Relaxed structures: P-4m2 InGaP2(001) [zincblende (100)] on Fm-3m MnSe(100)

4 cells of InGaP2(001) on 2 of MnSe(100), with [010] along [01-1]; the film is strained by −4.1% and −4.3% in the plane and +4.1% along its normal. The learned potential PET-MAD placed the film on the substrate, for up to three pairs of terminations. DFT then relaxed up to 6 Å on each side of the interface, with the rest of the substrate held and the rest of the film rigid, and the same atoms of each slab alone.

The strained slab of P-4m2 InGaP2(001) [zincblende (100)] alone (16 Ga, 16 In and 32 P atoms), relaxed in r2SCAN+rVV10:
64
Lattice="0 7.63 0 -7.6391 0 0 0 0 34.56" pbc="T T F"
Ga -0.003 1.9 6.505
Ga -3.822 5.716 6.505
P -3.822 0.279 6.65
P -3.821 3.522 6.65
P -0.002 4.093 6.65
P -0.002 7.337 6.65
In -5.731 3.809 8.347
In -1.912 3.808 8.348
In -5.731 7.624 8.348
In -1.912 7.623 8.347
P -5.735 1.902 9.974
P -1.91 1.901 9.974
P -5.729 5.716 9.974
P -1.915 5.716 9.974
Ga -3.822 1.903 11.33
Ga -0.003 1.903 11.33
Ga -3.822 5.718 11.33
Ga -0.003 5.718 11.33
P -3.822 3.811 12.691
P -0.003 3.811 12.691
P -3.822 7.626 12.691
P -0.003 7.626 12.691
In -5.732 3.811 14.303
In -1.913 3.811 14.303
In -5.732 7.626 14.303
In -1.913 7.626 14.303
P -5.732 1.903 15.915
P -1.913 1.903 15.915
P -5.732 5.718 15.915
P -1.913 5.718 15.915
Ga -3.822 1.903 17.275
Ga -0.003 1.903 17.275
Ga -3.822 5.718 17.275
Ga -0.003 5.718 17.275
P -3.822 3.811 18.635
P -0.003 3.811 18.635
P -3.822 7.626 18.635
P -0.003 7.626 18.635
In -5.732 3.811 20.247
In -1.913 3.811 20.247
In -5.732 7.626 20.247
In -1.913 7.626 20.247
P -5.732 1.903 21.859
P -1.913 1.903 21.859
P -5.732 5.718 21.859
P -1.913 5.718 21.859
Ga -3.822 1.903 23.22
Ga -0.003 1.903 23.22
Ga -3.822 5.718 23.22
Ga -0.003 5.718 23.22
P -3.826 3.808 24.568
P -0.007 3.813 24.567
P -3.826 7.628 24.567
P -0.006 7.623 24.568
In -5.736 3.814 26.191
In -1.917 3.813 26.191
In -5.737 7.628 26.191
In -1.916 7.629 26.191
P -5.995 1.907 27.889
P -1.641 1.907 27.891
P -5.46 5.722 27.891
P -2.175 5.722 27.889
Ga -3.817 1.908 28.023
Ga -7.637 5.723 28.023

The interface (16 Ga, 16 In, 36 Mn, 32 P and 36 Se atoms), relaxed in r2SCAN+rVV10:
136
Lattice="0 7.63 0 -7.6391 0 0 0 0 61.44" pbc="T T F"
Se -5.731 1.881 6.893
Se -1.911 1.881 6.893
Se -5.731 5.695 6.893
Se -1.912 5.695 6.893
Mn -3.822 3.79 7.116
Mn -0.002 3.79 7.116
Mn -3.822 7.606 7.116
Mn -0.003 7.606 7.116
Mn -5.729 1.881 9.644
Mn -1.909 1.881 9.644
Mn -5.729 5.696 9.645
Mn -1.909 5.696 9.645
Se -3.82 3.786 9.753
Se 0 3.786 9.753
Se -3.82 7.6 9.754
Se 0 7.6 9.754
Se -5.729 1.88 12.46
Se -1.91 1.88 12.46
Mn -3.82 3.788 12.46
Mn 0 3.788 12.46
Se -5.729 5.695 12.46
Se -1.91 5.695 12.46
Mn -3.82 7.603 12.46
Mn 0 7.603 12.46
Mn -5.729 1.885 15.159
Mn -1.91 1.885 15.159
Se -3.82 3.792 15.159
Se 0 3.792 15.159
Mn -5.729 5.7 15.159
Mn -1.91 5.7 15.159
Se -3.82 7.607 15.159
Se 0 7.607 15.159
Se -5.729 1.889 17.858
Se -1.91 1.889 17.858
Mn -3.82 3.797 17.858
Mn 0 3.797 17.858
Se -5.729 5.704 17.858
Se -1.91 5.704 17.858
Mn -3.82 7.612 17.858
Mn 0 7.612 17.858
Mn -5.729 1.894 20.557
Mn -1.91 1.894 20.557
Se -3.82 3.801 20.557
Se 0 3.801 20.557
Mn -5.729 5.709 20.557
Mn -1.91 5.709 20.557
Se -3.82 7.616 20.557
Se 0 7.616 20.557
Se -5.729 1.898 23.257
Se -1.91 1.898 23.257
Mn -3.82 3.806 23.257
Mn 0 3.806 23.257
Se -5.729 5.713 23.257
Se -1.91 5.713 23.257
Mn -3.82 7.621 23.257
Mn 0 7.621 23.257
Se -3.82 0.037 25.993
Mn -5.78 1.903 25.97
Mn -1.859 1.903 25.969
Se -3.82 3.762 25.999
Se 0 3.852 25.993
Mn -5.679 5.718 25.969
Mn -1.96 5.718 25.97
Se 0 7.577 25.999
Se -5.848 1.905 28.666
Se -1.794 1.905 28.665
Se -5.614 5.72 28.665
Se -2.029 5.72 28.666
Mn -3.821 0.262 28.754
Mn -3.821 3.559 28.765
Mn -0.001 4.077 28.754
Mn -0.002 7.374 28.764
In -0.005 1.903 30.917
In -3.825 5.718 30.917
P -3.823 0.455 31.509
P -3.823 3.351 31.51
P -0.003 4.27 31.508
P -0.003 7.166 31.509
Ga -5.733 3.81 32.911
Ga -1.913 3.811 32.911
Ga -5.733 7.626 32.911
Ga -1.913 7.625 32.91
P -5.758 1.903 34.293
P -1.887 1.903 34.292
P -5.706 5.718 34.293
P -1.939 5.718 34.293
In -3.823 1.903 35.907
In -0.003 1.903 35.907
In -3.823 5.718 35.907
In -0.003 5.718 35.907
P -3.823 3.81 37.519
P -0.003 3.81 37.519
P -3.823 7.625 37.519
P -0.003 7.625 37.519
Ga -5.732 3.81 38.879
Ga -1.913 3.81 38.879
Ga -5.732 7.625 38.879
Ga -1.913 7.625 38.879
P -5.732 1.903 40.239
P -1.913 1.903 40.239
P -5.732 5.718 40.239
P -1.913 5.718 40.239
In -3.823 1.903 41.851
In -0.003 1.903 41.851
In -3.823 5.718 41.851
In -0.003 5.718 41.851
P -3.823 3.81 43.463
P -0.003 3.81 43.463
P -3.823 7.625 43.463
P -0.003 7.625 43.463
Ga -5.732 3.81 44.824
Ga -1.913 3.81 44.824
Ga -5.732 7.625 44.824
Ga -1.913 7.625 44.824
P -5.732 1.903 46.184
P -1.913 1.903 46.184
P -5.732 5.718 46.184
P -1.913 5.718 46.184
In -3.823 1.903 47.796
In -0.003 1.903 47.796
In -3.823 5.718 47.796
In -0.003 5.718 47.796
P -3.82 0.062 49.417
P -3.82 3.743 49.415
P -0.001 3.877 49.417
P 0 7.558 49.415
Ga -5.733 0.017 50.798
Ga -1.907 0.017 50.797
Ga -5.726 3.832 50.797
Ga -1.913 3.832 50.798
P -6.51 1.916 52.088
P -1.134 1.915 52.091
P -4.953 5.73 52.091
P -2.69 5.731 52.088
In -7.637 1.453 54.529
In -3.818 5.268 54.529

The strained slab of P-4m2 InGaP2(001) [zincblende (100)] alone (16 Ga, 16 In and 32 P atoms), relaxed in r2SCAN+rVV10:
64
Lattice="0 7.63 0 -7.6391 0 0 0 0 38.4" pbc="T T F"
In -4.204 1.904 6.485
In -0.378 5.718 6.484
P -3.812 0.775 8.977
P -3.812 3.033 8.978
P -7.631 4.59 8.978
P -7.632 6.849 8.978
Ga -5.715 3.81 10.267
Ga -1.895 3.814 10.266
Ga -5.715 7.628 10.266
Ga -1.896 7.626 10.266
P -5.8 1.904 11.642
P -1.844 1.905 11.64
P -5.664 5.72 11.64
P -1.981 5.719 11.642
In -3.822 1.904 13.26
In -0.003 1.904 13.26
In -3.822 5.719 13.26
In -0.003 5.719 13.26
P -3.822 3.812 14.872
P -0.003 3.812 14.872
P -3.822 7.627 14.872
P -0.003 7.627 14.872
Ga -5.732 3.812 16.232
Ga -1.912 3.812 16.232
Ga -5.732 7.627 16.232
Ga -1.912 7.627 16.232
P -5.732 1.904 17.593
P -1.912 1.904 17.593
P -5.732 5.719 17.593
P -1.912 5.719 17.593
In -3.822 1.904 19.205
In -0.003 1.904 19.205
In -3.822 5.719 19.205
In -0.003 5.719 19.205
P -3.822 3.812 20.817
P -0.003 3.812 20.817
P -3.822 7.627 20.817
P -0.003 7.627 20.817
Ga -5.732 3.812 22.177
Ga -1.912 3.812 22.177
Ga -5.732 7.627 22.177
Ga -1.912 7.627 22.177
P -5.732 1.904 23.537
P -1.912 1.904 23.537
P -5.732 5.719 23.537
P -1.912 5.719 23.537
In -3.822 1.904 25.149
In -0.003 1.904 25.149
In -3.822 5.719 25.149
In -0.003 5.719 25.149
P -3.82 0.064 26.77
P -3.819 3.744 26.768
P 0 3.879 26.77
P 0 7.559 26.768
Ga -5.732 0.018 28.152
Ga -1.906 0.018 28.151
Ga -5.726 3.833 28.151
Ga -1.913 3.833 28.152
P -6.509 1.917 29.441
P -1.133 1.916 29.445
P -4.953 5.731 29.445
P -2.689 5.732 29.441
In -7.636 1.454 31.882
In -3.817 5.269 31.882
